Relaxed structures from a DFT study of interstitial H in amorphous In-Ga-Zn oxide (In:Ga:Zn = 2:2:1)

They can include metastable forms and reference structures, such as a clean host or a free molecule. Learned potentials proposed many of the starting structures, and made any amorphous part.

A periodic cell (Ga28HIn28O98Zn14, charge +1), relaxed in HSE06:
169
Lattice="12.8972 0 0 0 12.8972 0 0 0 12.8972" pbc="T T T"
O 9.473 2.262 0.2
O 10.273 4.94 0.168
O 9.164 7.856 0.313
Ga 8.071 3.495 0.362
Zn 0.895 12.505 0.389
O 7.057 10.16 0.521
O 2.012 1.067 0.717
In 5.329 1.377 0.741
Ga 10.587 6.708 0.74
Ga 11.371 3.537 0.769
O 11.733 10.654 0.894
O 4.715 12.115 0.871
O 0.074 4.667 1.129
O 12.159 7.613 1.129
Ga 10.05 11.359 1.161
Ga 4.341 4.572 1.391
O 1.92 8.72 1.435
Ga 8.161 8.926 1.367
In 3.173 10.795 1.463
O 7.019 0.628 1.597
O 4.192 2.805 1.748
O 5.997 5.469 1.701
Zn 6.552 11.702 1.683
O 2.869 5.596 1.842
Zn 0.07 9.477 1.794
O 4.465 9.283 2.139
O 1.284 11.292 2.056
O 8.189 3.586 2.228
O 10.038 12.882 2.224
In 8.693 1.552 2.296
O 9.311 10.068 2.251
Zn 2.574 1.811 2.412
O 11.022 3.08 2.529
Ga 1.293 4.812 2.48
O 10.464 6.236 2.649
O 6.999 8.186 2.609
In 3.062 7.574 2.761
Ga 12.074 7.073 2.915
O 12.765 0.54 3.233
O 1.402 3.155 3.164
Zn 9.727 4.52 3.184
Ga 6.352 6.501 3.177
Ga 5.854 9.506 3.367
H 6.917 3.76 3.454
O 0.693 6.217 3.542
O 12.167 8.884 3.509
O 6.583 11.16 3.535
Ga 1.261 12.336 3.611
Ga 11.096 0.006 3.734
O 2.924 0.199 3.67
O 4.623 6.65 3.8
Zn 10.324 9.713 3.876
In 12.502 2.589 4.094
O 6.298 3.816 4.22
O 7.649 1.227 4.279
O 2.382 8.531 4.445
O 7.51 6.307 4.53
O 10.557 11.469 4.694
O 10.807 1.437 4.852
Ga 6.133 2.151 5.003
Zn 7.619 12.144 4.967
O 9.172 4.077 5.136
O 9.858 8.301 5.065
O 5.912 8.878 5.087
In 0.497 9.284 5.13
O 0.916 11.31 5.07
O 12.001 4.409 5.32
O 2.509 4.653 5.323
In 7.879 8.201 5.448
In 3.913 12.735 5.52
O 4.4 1.901 5.57
In 4.063 5.869 5.636
In 0.725 5.614 5.677
O 4.139 10.651 5.668
In 9.055 2.003 5.772
O 0.743 2.151 5.813
Ga 3.321 9.066 5.943
Zn 2.531 2.781 5.974
In 7.333 4.877 6.032
O 12.887 7.506 6.074
O 7.893 10.294 6.209
O 5.994 12.385 6.247
Ga 5.944 10.446 6.256
Ga 10.528 4.506 6.37
O 8.764 0.106 6.589
O 6.975 2.464 6.667
In 11.007 7.981 6.749
In 10.57 11.898 6.74
O 5.396 4.876 6.793
O 3.932 7.565 6.795
O 11.908 10.072 6.816
O 1.771 9.407 6.98
O 2.595 12.775 7.134
Zn 12.409 1.989 7.241
O 7.377 7.104 7.176
In 0.925 11.549 7.155
O 10.377 6.052 7.299
O 10.306 2.906 7.379
O 12.229 0.053 7.641
O 1.419 5.972 7.68
Zn 5.596 7.669 7.784
In 7.137 0.441 7.927
In 5.125 3.178 7.905
O 5.898 9.637 7.94
O 2.996 2.926 8.04
O 8.204 4.716 7.966
Ga 1.338 7.828 7.973
Ga 8.798 6.54 8.278
O 9.594 8.386 8.265
In 8.233 10.05 8.351
O 9.978 11.198 8.584
O 5.285 1.2 8.752
Ga 9.042 3.3 8.765
O 12.567 8.04 8.839
In 3.225 0.755 8.874
O 0.024 2.783 8.938
In 1.601 4.31 8.974
In 11.555 9.915 8.961
O 0.486 11.104 9.221
O 7.133 11.664 9.207
O 8.015 1.911 9.319
Zn 5.315 10.808 9.337
O 2.437 8.445 9.431
O 5.42 7.455 9.71
O 3.644 11.668 9.806
In 12.693 0.264 9.863
O 5.396 3.64 9.945
O 3.21 5.634 9.881
O 8.386 6.565 10.117
O 1.738 0.84 10.247
O 10.032 4.04 10.177
O 10.97 1.37 10.281
Ga 11.739 3.203 10.338
O 12.886 4.96 10.285
Ga 3.656 7.368 10.298
In 2.067 10.342 10.383
O 7.966 9.294 10.495
In 12.597 7.052 10.631
Ga 6.989 7.705 10.587
In 6.29 1.884 10.681
Ga 4.072 4.397 10.911
O 11.012 9.648 10.912
Ga 9.485 5.423 11.312
Zn 9.593 8.471 11.35
O 2.509 3.502 11.362
O 10.735 6.838 11.438
O 5.467 10.648 11.371
O 7.44 0.359 11.507
In 7.54 11.189 11.476
In 9.46 0.836 11.559
O 4.466 0.96 11.666
O 0.691 9.266 11.67
Ga 4.227 12.001 11.783
O 12.681 12.187 11.759
Zn 2.45 1.622 11.869
O 1.267 6.607 11.917
O 3.613 8.271 11.954
Ga 12.148 10.467 12.024
O 12.288 3.009 12.121
In 0.918 4.557 12.174
O 7.866 5.021 12.235
O 6.449 7.569 12.34
O 2.643 11.163 12.314
O 9.457 11.748 12.372
O 4.663 5.112 12.489
O 6.48 2.803 12.617
Ga 1.872 8.147 12.612
Zn 5.319 9.14 12.702
Ga 6.34 5.833 12.803

A periodic cell (Ga28HIn28O98Zn14, charge -1), relaxed in r2SCAN:
169
Lattice="12.8972 0 0 0 12.8972 0 0 0 12.8972" pbc="T T T"
O 9.5 2.317 0.144
O 10.278 4.954 0.15
Ga 8.047 3.525 0.361
O 9.218 7.924 0.366
Zn 0.906 12.47 0.359
O 7.128 10.15 0.527
O 1.981 1.049 0.748
Ga 10.608 6.713 0.743
In 5.399 1.333 0.761
Ga 11.293 3.494 0.782
O 11.824 10.594 0.832
O 4.735 12.094 0.856
O 12.207 7.577 1.135
Ga 10.191 11.403 1.136
Ga 4.282 4.507 1.216
O 0.012 4.625 1.195
O 1.944 8.722 1.398
In 3.192 10.734 1.439
O 7.165 0.572 1.474
Ga 8.254 8.996 1.479
O 4.138 2.761 1.641
O 5.923 5.378 1.619
O 2.842 5.54 1.738
Zn 6.601 11.681 1.682
Zn 0.098 9.428 1.777
O 4.557 9.182 1.928
O 10.386 0.084 2.042
O 1.33 11.321 2.077
In 8.853 1.555 2.205
O 8.179 3.596 2.199
O 9.401 10.209 2.284
Zn 2.555 1.807 2.422
O 10.926 3.01 2.546
Ga 1.299 4.799 2.487
O 10.487 6.227 2.639
In 3.013 7.495 2.752
Ga 12.108 7.039 2.937
O 7.261 8.319 2.858
O 1.41 3.158 3.212
Zn 9.641 4.564 3.188
Ga 5.825 9.407 3.302
O 12.838 0.637 3.364
Ga 6.183 5.78 3.367
O 0.832 6.293 3.505
O 12.205 8.87 3.504
O 6.365 11.155 3.507
Ga 1.308 12.374 3.63
H 5.85 1.491 3.667
Ga 11.088 0.121 3.763
O 2.951 0.309 3.764
O 4.633 6.736 3.78
Zn 10.39 9.775 3.903
O 8.466 0.763 4.076
In 12.469 2.686 4.13
O 2.51 8.753 4.315
O 7.565 6.171 4.45
O 5.618 4.33 4.459
O 10.667 11.515 4.686
Ga 5.705 2.513 4.802
Zn 7.639 12.08 4.785
O 11.816 4.671 5.004
O 9.863 8.309 4.993
O 10.999 1.446 5.091
O 9.119 4.048 5.092
In 7.821 8.167 5.13
O 5.755 8.906 5.087
In 0.585 9.288 5.094
O 0.959 11.332 5.071
O 2.53 4.655 5.314
In 4.161 5.766 5.609
In 3.988 12.835 5.591
In 9.012 1.984 5.663
In 0.698 5.478 5.708
O 4.239 2.09 5.913
Ga 3.432 9.061 5.899
O 4.109 10.747 5.931
O 0.077 7.479 6.038
O 7.896 10.332 6.031
O 0.562 2.822 6.053
Zn 2.444 2.83 6.143
In 7.277 4.872 6.101
Ga 5.965 10.471 6.216
O 6.068 12.436 6.184
O 6.913 2.626 6.295
Ga 10.492 4.547 6.263
In 11.044 7.986 6.652
In 10.605 11.983 6.723
O 8.85 0.245 6.775
O 3.903 7.516 6.764
O 11.94 10.07 6.773
O 1.816 9.384 6.936
O 7.449 7.147 7.034
O 2.522 0.022 7.116
O 5.403 5.083 7.128
O 10.418 6.069 7.249
In 0.973 11.52 7.155
Zn 12.21 2.034 7.271
O 10.353 2.992 7.357
O 12.287 0.091 7.634
O 1.328 5.901 7.707
Zn 5.63 7.552 7.694
In 7.143 0.401 7.917
In 5.07 3.172 7.852
Ga 1.345 7.785 7.892
O 6.006 9.577 7.897
O 8.245 4.754 7.969
O 2.947 2.923 8.211
Ga 8.829 6.59 8.209
O 9.653 8.404 8.226
In 8.239 10.021 8.238
O 9.975 11.193 8.536
O 5.304 1.188 8.706
Ga 9.073 3.321 8.735
O 12.582 8.022 8.794
In 3.238 0.755 8.907
In 11.54 9.887 8.904
In 1.521 4.27 9.015
O 0.01 2.644 9.057
O 7.947 1.983 9.212
O 0.497 11.091 9.211
O 7.137 11.617 9.19
Zn 5.35 10.716 9.308
O 2.444 8.407 9.371
O 5.44 7.443 9.649
In 12.733 0.32 9.832
O 3.695 11.62 9.756
O 5.378 3.621 9.922
O 3.156 5.629 9.854
O 8.394 6.577 10.063
O 10.013 4.026 10.198
Ga 3.678 7.349 10.241
O 1.801 0.751 10.34
O 10.928 1.352 10.255
O 12.823 4.929 10.323
In 2.104 10.303 10.333
Ga 11.698 3.169 10.394
Ga 6.998 7.719 10.549
O 8.003 9.288 10.468
In 12.601 7.071 10.613
In 6.297 1.89 10.651
Ga 4.034 4.379 10.841
O 11.035 9.621 10.876
Ga 9.476 5.449 11.286
O 7.464 0.348 11.438
O 2.504 3.495 11.437
O 10.725 6.863 11.434
Zn 9.59 8.508 11.394
O 5.481 10.596 11.375
In 7.562 11.161 11.467
In 9.483 0.801 11.576
O 4.492 0.933 11.65
O 0.713 9.218 11.611
O 12.668 12.202 11.735
Ga 4.25 11.97 11.765
Zn 2.5 1.609 11.924
O 1.247 6.572 11.932
O 3.625 8.263 11.894
Ga 12.196 10.455 11.951
O 12.269 2.957 12.166
In 0.874 4.533 12.227
O 7.857 5.041 12.205
O 6.468 7.584 12.312
O 2.641 11.153 12.288
O 4.647 5.159 12.382
O 9.503 11.72 12.355
O 6.473 2.807 12.601
Ga 1.904 8.116 12.576
Ga 6.327 5.853 12.765
Zn 5.341 9.124 12.789

A periodic cell (Ga28HIn28O98Zn14, charge -1), relaxed in HSE06:
169
Lattice="12.8972 0 0 0 12.8972 0 0 0 12.8972" pbc="T T T"
O 9.509 2.308 0.127
O 10.286 4.973 0.14
Ga 8.067 3.513 0.336
O 9.211 7.918 0.356
O 7.138 10.17 0.522
In 5.396 1.359 0.733
Zn 0.572 12.55 0.656
O 1.902 0.97 0.795
Ga 11.335 3.536 0.763
Ga 10.591 6.719 0.762
O 11.93 10.764 0.845
O 4.733 12.125 0.863
O 0.032 4.669 1.132
O 12.156 7.644 1.138
Ga 10.2 11.415 1.102
Ga 4.252 4.516 1.193
O 7.15 0.587 1.428
O 1.946 8.72 1.402
In 3.182 10.789 1.417
Ga 8.252 9.001 1.46
O 4.126 2.761 1.604
O 5.904 5.365 1.621
Zn 6.582 11.702 1.678
O 2.846 5.572 1.751
Zn 0.117 9.472 1.789
O 10.339 0.083 2.034
O 4.542 9.23 1.957
In 8.816 1.541 2.188
O 8.208 3.578 2.172
O 9.461 10.18 2.216
O 1.362 11.282 2.176
Zn 2.555 1.806 2.413
Ga 1.281 4.826 2.448
O 11 3.047 2.522
O 10.51 6.222 2.655
In 3.063 7.551 2.733
O 7.267 8.339 2.843
Ga 12.094 7.106 2.935
O 12.808 0.552 3.233
O 1.412 3.186 3.163
Zn 9.677 4.528 3.168
Ga 5.849 9.44 3.294
Ga 6.132 5.737 3.375
O 0.773 6.28 3.492
O 12.199 8.927 3.496
O 6.405 11.17 3.502
Ga 11.065 0.101 3.742
H 5.79 1.462 3.668
Ga 1.312 12.382 3.696
O 2.937 0.327 3.817
O 4.598 6.706 3.796
Zn 10.369 9.792 3.89
O 8.422 0.792 4.061
In 12.523 2.616 4.109
O 5.553 4.298 4.441
O 2.453 8.678 4.353
O 7.506 6.143 4.457
O 10.641 11.521 4.7
Ga 5.695 2.492 4.808
Zn 7.629 12.105 4.817
O 10.975 1.44 5.019
O 9.803 8.333 4.966
O 9.182 4.071 5.086
In 7.786 8.133 5.118
O 5.778 8.904 5.064
In 0.556 9.313 5.116
O 0.936 11.344 5.128
O 11.994 4.48 5.226
O 2.469 4.641 5.424
In 9.024 1.991 5.635
In 4.142 5.724 5.613
In 3.982 12.82 5.623
In 0.721 5.657 5.653
O 0.667 2.221 5.887
O 12.81 7.518 5.916
Ga 3.411 9.037 5.896
O 4.109 10.713 5.867
O 4.26 2.073 5.957
Zn 2.42 2.78 6.129
In 7.287 4.84 6.094
O 7.88 10.331 6.061
O 6.956 2.637 6.234
Ga 5.957 10.454 6.214
O 6.045 12.419 6.207
Ga 10.526 4.527 6.3
In 10.961 8.02 6.626
O 8.837 0.245 6.747
O 3.929 7.499 6.74
In 10.582 11.972 6.737
O 11.915 10.072 6.797
O 1.803 9.358 6.948
O 7.446 7.143 7.033
O 5.406 5.038 7.1
Zn 12.244 1.997 7.231
O 10.405 6.081 7.228
In 0.954 11.55 7.19
O 2.58 12.831 7.185
O 10.342 2.955 7.351
O 12.251 0.051 7.693
O 1.339 6.018 7.678
Zn 5.631 7.56 7.702
In 7.147 0.395 7.912
In 5.026 3.169 7.859
O 8.257 4.742 7.947
O 5.985 9.576 7.899
Ga 1.409 7.851 8.008
O 2.914 2.953 8.212
Ga 8.821 6.575 8.199
O 9.641 8.401 8.232
In 8.228 10.014 8.227
O 9.964 11.168 8.537
O 5.304 1.195 8.698
Ga 9.077 3.311 8.721
In 3.247 0.765 8.932
In 1.505 4.35 8.931
O 12.633 8.062 8.851
In 11.538 9.886 8.917
O 12.885 2.761 8.957
O 7.932 1.99 9.185
O 0.511 11.084 9.238
O 7.145 11.614 9.168
Zn 5.356 10.733 9.307
O 2.534 8.442 9.422
O 5.457 7.415 9.662
O 3.71 11.648 9.774
In 12.725 0.303 9.856
O 5.336 3.591 9.922
O 3.123 5.606 9.907
O 8.387 6.56 10.049
O 10.02 4.036 10.177
O 1.768 0.83 10.304
O 10.956 1.372 10.252
O 12.864 4.965 10.301
Ga 3.715 7.314 10.291
In 2.134 10.331 10.349
Ga 11.716 3.197 10.351
O 8.014 9.284 10.473
In 6.301 1.884 10.633
In 12.59 7.078 10.636
Ga 7.015 7.711 10.557
Ga 4.01 4.334 10.872
O 11.072 9.654 10.906
Ga 9.476 5.454 11.274
O 7.499 0.347 11.382
O 10.714 6.872 11.407
Zn 9.616 8.53 11.397
O 5.521 10.603 11.367
In 7.582 11.166 11.451
In 9.5 0.817 11.559
O 4.49 0.927 11.649
O 2.559 3.462 11.617
O 0.749 9.258 11.629
Ga 4.289 11.966 11.766
O 12.686 12.259 11.76
O 1.221 6.608 11.948
O 3.662 8.188 11.948
Ga 12.258 10.501 11.944
Zn 2.425 1.537 11.976
O 12.28 3 12.126
In 0.906 4.552 12.185
O 7.868 5.045 12.213
O 6.483 7.577 12.316
O 2.748 11.059 12.267
O 9.518 11.737 12.331
O 4.669 5.158 12.372
O 6.498 2.797 12.567
Ga 1.924 8.134 12.579
Ga 6.336 5.85 12.778
Zn 5.354 9.127 12.78

A periodic cell (Ga28HIn28O98Zn14, charge -1), relaxed in r2SCAN:
169
Lattice="12.8972 0 0 0 12.8972 0 0 0 12.8972" pbc="T T T"
O 9.521 2.34 0.142
O 10.282 4.988 0.246
Ga 8.07 3.542 0.391
Zn 0.857 12.489 0.445
O 9.291 7.913 0.471
O 7.151 10.168 0.542
O 1.955 1.065 0.777
In 5.425 1.347 0.781
Ga 11.31 3.49 0.774
O 11.829 10.624 0.81
Ga 10.674 6.697 0.945
O 4.764 12.121 0.881
Ga 4.269 4.507 1.148
Ga 10.19 11.432 1.103
O 0.006 4.614 1.151
O 12.245 7.564 1.346
O 1.959 8.755 1.416
O 7.199 0.58 1.464
Ga 8.257 9.004 1.508
In 3.202 10.758 1.468
O 4.152 2.77 1.63
O 5.902 5.372 1.623
O 2.827 5.532 1.647
Zn 6.634 11.696 1.712
Zn 0.091 9.427 1.753
O 4.566 9.221 1.936
O 10.368 0.09 2.051
O 1.35 11.345 2.11
In 8.862 1.564 2.233
O 8.2 3.603 2.229
O 9.366 10.278 2.262
Zn 2.583 1.821 2.436
Ga 1.287 4.796 2.419
O 10.964 3.002 2.55
O 10.573 6.209 2.825
In 2.911 7.45 2.777
O 7.235 8.365 2.885
O 1.444 3.188 3.204
Zn 9.687 4.531 3.212
O 12.818 0.589 3.298
Ga 12.111 7.172 3.26
Ga 5.8 9.458 3.314
Ga 6.101 5.747 3.382
O 0.956 6.3 3.462
O 12.175 9.107 3.483
O 6.347 11.197 3.54
H 5.813 1.478 3.685
Ga 1.318 12.392 3.667
Ga 11.081 0.109 3.765
O 2.964 0.32 3.796
O 4.54 6.693 3.801
Zn 10.337 9.843 3.878
O 8.39 0.804 4.102
In 12.534 2.609 4.128
O 2.447 8.743 4.337
O 5.559 4.308 4.479
O 7.474 6.176 4.464
O 10.611 11.545 4.725
Ga 5.706 2.5 4.823
Zn 7.612 12.104 4.839
O 9.746 8.364 4.911
O 10.969 1.436 5.075
O 9.172 4.084 5.126
In 7.733 8.172 5.13
O 5.664 8.926 5.095
In 0.519 9.338 5.133
O 0.979 11.373 5.133
O 12 4.459 5.215
O 12.514 7.37 5.369
O 2.49 4.589 5.497
In 0.749 5.633 5.628
In 4.139 5.725 5.644
In 3.988 12.831 5.627
In 9.012 1.998 5.68
O 0.673 2.221 5.925
Ga 3.439 9.027 5.871
O 4.273 2.083 5.975
O 4.059 10.737 6.015
In 7.301 4.883 6.118
O 7.841 10.316 6.072
Zn 2.428 2.731 6.193
O 6.047 12.425 6.242
O 6.932 2.66 6.299
Ga 10.548 4.522 6.316
Ga 5.922 10.464 6.28
In 10.914 8.001 6.552
O 11.906 9.983 6.74
In 10.582 11.993 6.747
O 8.823 0.247 6.792
O 3.889 7.501 6.801
O 1.762 9.293 6.909
O 7.465 7.15 7.06
O 2.584 0.025 7.199
Zn 12.224 2.001 7.236
O 5.426 5.112 7.152
In 1.005 11.588 7.187
O 10.433 6.073 7.255
O 10.35 2.962 7.388
O 1.31 6.07 7.634
O 12.261 0.052 7.686
Zn 5.628 7.5 7.739
In 5.083 3.188 7.852
O 5.988 9.545 7.949
In 7.149 0.393 7.971
O 8.254 4.75 7.997
Ga 1.556 7.86 8.084
O 2.954 2.978 8.249
Ga 8.846 6.574 8.242
O 9.671 8.393 8.235
In 8.235 9.996 8.262
O 9.988 11.158 8.542
O 5.332 1.22 8.741
Ga 9.091 3.327 8.773
O 12.713 8.052 8.816
In 1.513 4.373 8.928
In 11.555 9.837 8.875
In 3.269 0.8 8.976
O 0.007 2.749 8.96
O 0.521 11.077 9.204
O 7.147 11.596 9.216
O 7.99 1.975 9.276
Zn 5.343 10.704 9.347
O 2.636 8.525 9.449
O 5.506 7.394 9.706
In 12.726 0.308 9.849
O 3.726 11.676 9.804
O 5.391 3.653 9.916
O 3.14 5.686 9.855
O 8.438 6.575 10.096
O 10.954 1.38 10.24
O 10.039 4.057 10.224
O 1.774 0.814 10.348
Ga 11.73 3.205 10.348
O 12.87 4.982 10.289
Ga 3.769 7.361 10.343
In 2.12 10.396 10.395
O 8.065 9.288 10.516
In 12.6 7.117 10.64
Ga 7.061 7.722 10.597
In 6.299 1.928 10.679
Ga 4.03 4.401 10.816
O 11.091 9.574 10.868
O 7.45 0.359 11.45
Ga 9.522 5.47 11.354
O 5.499 10.594 11.4
In 9.464 0.852 11.539
O 2.561 3.515 11.521
O 10.761 6.868 11.478
Zn 9.64 8.507 11.494
In 7.582 11.169 11.479
O 0.761 9.244 11.634
O 4.493 0.961 11.668
O 12.723 12.199 11.736
Ga 4.297 11.992 11.807
Ga 12.217 10.463 11.938
Zn 2.491 1.618 11.962
O 1.242 6.609 11.957
O 3.687 8.221 11.996
O 12.277 2.996 12.122
In 0.897 4.558 12.198
O 7.885 5.054 12.233
O 4.686 5.196 12.339
O 2.684 11.177 12.322
O 9.537 11.755 12.31
O 6.535 7.607 12.364
O 6.492 2.832 12.625
Ga 1.94 8.129 12.607
Ga 6.353 5.87 12.786
Zn 5.376 9.136 12.848

A periodic cell (Ga28HIn28O98Zn14, charge -1), relaxed in HSE06:
169
Lattice="12.8972 0 0 0 12.8972 0 0 0 12.8972" pbc="T T T"
O 9.534 2.339 0.139
O 10.325 5.026 0.221
Ga 8.076 3.522 0.375
O 9.3 7.916 0.456
O 7.18 10.184 0.53
Zn 0.681 12.525 0.606
O 1.909 1.029 0.795
In 5.421 1.356 0.752
Ga 11.334 3.522 0.77
O 11.914 10.727 0.826
O 4.754 12.145 0.876
Ga 10.649 6.706 0.986
Ga 4.261 4.5 1.144
O 0.038 4.614 1.135
Ga 10.217 11.438 1.106
O 7.185 0.59 1.437
O 12.21 7.59 1.368
O 1.962 8.737 1.422
In 3.197 10.78 1.447
Ga 8.273 9.015 1.492
O 4.15 2.757 1.608
O 5.897 5.359 1.627
O 2.833 5.524 1.672
Zn 6.61 11.705 1.691
Zn 0.093 9.43 1.771
O 4.577 9.274 1.921
O 10.358 0.094 2.062
In 8.838 1.544 2.221
O 8.225 3.576 2.209
O 9.428 10.25 2.237
O 1.379 11.329 2.167
Zn 2.58 1.81 2.43
Ga 1.289 4.79 2.422
O 11.01 3.028 2.541
O 10.571 6.206 2.845
In 2.872 7.442 2.798
O 7.25 8.371 2.861
O 1.444 3.185 3.208
Zn 9.707 4.501 3.212
O 12.813 0.557 3.285
Ga 12.104 7.183 3.275
Ga 5.819 9.466 3.292
Ga 6.056 5.741 3.384
O 0.937 6.289 3.466
O 12.182 9.113 3.504
O 6.377 11.197 3.52
H 5.795 1.469 3.69
Ga 1.321 12.384 3.714
Ga 11.07 0.118 3.775
O 2.954 0.326 3.834
O 4.508 6.701 3.801
Zn 10.341 9.857 3.897
O 8.41 0.802 4.096
In 12.549 2.596 4.131
O 5.49 4.303 4.448
O 2.406 8.709 4.368
O 7.425 6.16 4.47
Ga 5.685 2.51 4.819
O 10.627 11.558 4.75
Zn 7.596 12.116 4.83
O 9.722 8.374 4.91
O 10.964 1.46 5.054
O 9.185 4.093 5.125
In 7.723 8.149 5.114
O 5.709 8.929 5.066
In 0.499 9.336 5.165
O 0.961 11.366 5.171
O 12.034 4.421 5.28
O 12.486 7.367 5.367
O 2.467 4.614 5.537
In 0.735 5.657 5.638
In 4.133 5.719 5.641
In 3.994 12.827 5.64
In 9.01 2.009 5.665
O 0.689 2.133 5.899
Ga 3.41 9.026 5.881
O 4.272 2.076 5.986
O 4.074 10.72 5.96
In 7.296 4.873 6.118
O 7.846 10.329 6.08
Zn 2.419 2.738 6.177
O 6.946 2.679 6.246
O 6.042 12.42 6.239
Ga 10.547 4.523 6.327
Ga 5.931 10.455 6.258
In 10.879 8.005 6.543
O 8.831 0.276 6.796
O 3.918 7.502 6.771
O 11.894 9.943 6.756
In 10.57 12.006 6.761
O 1.759 9.289 6.927
O 7.458 7.145 7.047
O 5.417 5.068 7.125
Zn 12.238 2.002 7.228
O 10.424 6.084 7.247
In 1.001 11.613 7.206
O 2.614 12.882 7.22
O 10.342 2.962 7.383
O 1.295 6.094 7.641
O 12.253 0.044 7.705
Zn 5.634 7.536 7.734
In 5.052 3.179 7.857
O 5.988 9.561 7.934
In 7.152 0.387 7.961
O 8.267 4.753 7.973
Ga 1.53 7.875 8.11
O 2.935 2.983 8.246
Ga 8.832 6.577 8.235
O 9.649 8.393 8.229
In 8.233 10 8.241
O 9.991 11.139 8.523
O 5.327 1.212 8.723
Ga 9.086 3.331 8.76
O 12.888 2.794 8.931
In 1.508 4.386 8.898
O 12.712 8.064 8.865
In 11.552 9.833 8.886
In 3.279 0.787 8.981
O 7.951 2 9.225
O 0.531 11.076 9.21
O 7.162 11.596 9.195
Zn 5.361 10.714 9.347
O 2.636 8.511 9.461
O 5.499 7.412 9.7
O 3.728 11.668 9.804
In 12.732 0.3 9.865
O 5.354 3.614 9.917
O 3.126 5.66 9.891
O 8.399 6.553 10.08
O 10.035 4.052 10.217
O 1.769 0.852 10.316
O 10.972 1.376 10.253
Ga 11.731 3.208 10.34
O 0.006 4.978 10.29
Ga 3.771 7.34 10.344
In 2.135 10.385 10.392
O 8.064 9.287 10.514
In 12.603 7.077 10.643
Ga 7.056 7.724 10.595
In 6.311 1.913 10.658
Ga 4.02 4.372 10.842
O 11.087 9.651 10.885
Ga 9.518 5.478 11.338
O 7.502 0.357 11.394
O 10.736 6.885 11.377
O 5.533 10.605 11.397
Zn 9.659 8.526 11.474
In 7.606 11.173 11.47
In 9.499 0.849 11.561
O 2.59 3.497 11.621
O 0.774 9.262 11.645
O 4.503 0.944 11.654
O 12.743 12.233 11.749
Ga 4.314 11.98 11.801
Ga 12.258 10.493 11.937
Zn 2.458 1.574 11.979
O 1.212 6.618 11.985
O 3.689 8.186 11.996
O 12.277 3.018 12.112
In 0.917 4.556 12.189
O 7.904 5.059 12.261
O 4.708 5.177 12.342
O 2.747 11.108 12.301
O 9.547 11.771 12.33
O 6.53 7.598 12.358
O 6.513 2.81 12.593
Ga 1.947 8.136 12.605
Ga 6.362 5.867 12.799
Zn 5.38 9.137 12.843
